Crystal record: Hf3ScZn2Al6 (R3m)

This crystal was built from Sc2ZnAl3 (R-3m; itself a constructed crystal) by replacing 75% of the Sc by Hf in an ordered pattern.

The geometry is from r2SCAN (VASP, 450 eV cutoff) under symmetry constraints. Single-point runs followed with the hybrid HSE06 (VASP). Values from PBEsol (GPAW) and the machine-learned potential PET-OMAD-S follow a separate relaxation.

Computing times, on virtual CPUs of a shared Intel Xeon server
Method | k-points | One run
r2SCAN (VASP) | 7×7×7 | not given
r2SCAN (GPAW) | 7×7×7 | 7.5 min on 8 CPUs
PBEsol (GPAW) | 7×7×7 | 2.2 min on 8 CPUs
MS0 (VASP) | 7×7×7 | not given
HSE06 (VASP) | 6×6×6 | not given
PET-OMAD-S | n/a | under 1 s on 1 CPU
One run is the wall time to compute the 12-atom cell from scratch, at fixed geometry with those k-points, plus any analysis of its bands, orbitals and charges, which differs between methods. HSE06 (VASP) takes its exact exchange from every second k-point along each axis.

HSE06 tends to make a metal's bands too wide and its moments too large, so a GGA is often nearer to measurement. The density of states is a broadened average over interpolated bands, and can be 20% or more from the value at the Fermi level itself.

Property | r2SCAN | HSE06 | PBEsol | PET-OMAD-S
Formation energy (eV/atom) | −0.491 | n/a | −0.446 | −0.443
Volume per atom (Å³) | 16.91 | n/a | 16.78 | 16.75
Bulk modulus (GPa) | n/a | n/a | n/a | 107
Density of states within 0.4 eV of E_F (states/eV per atom) | 0.50 | 0.39 | 0.55 | n/a

It has no band gap in r2SCAN. It has none in HSE06 either.

At 0 K, PET-OMAD-S finds no imaginary vibration in a supercell of 48 atoms. Its r2SCAN energy of mixing from Sc2ZnAl3 and Hf2ZnAl3 in the R-3m structure is +13 meV/atom.

data_Hf3ScZn2Al6
_symmetry_space_group_name_H-M 'R3m'
_symmetry_Int_Tables_number 160
_cell_length_a 5.27
_cell_length_b 5.27
_cell_length_c 25.309
_cell_angle_alpha 90
_cell_angle_beta 90
_cell_angle_gamma 120
loop_
_atom_site_label
_atom_site_fract_x
_atom_site_fract_y
_atom_site_fract_z
Al1 0.5005 0.001 0.2494
Al2 0.1666 0.3332 0.0839
Hf1 0 0 0.8127
Hf2 0 0 0.3117
Sc1 0 0 0.6877
Hf3 0 0 0.1879
Zn1 0 0 0
Zn2 0 0 0.5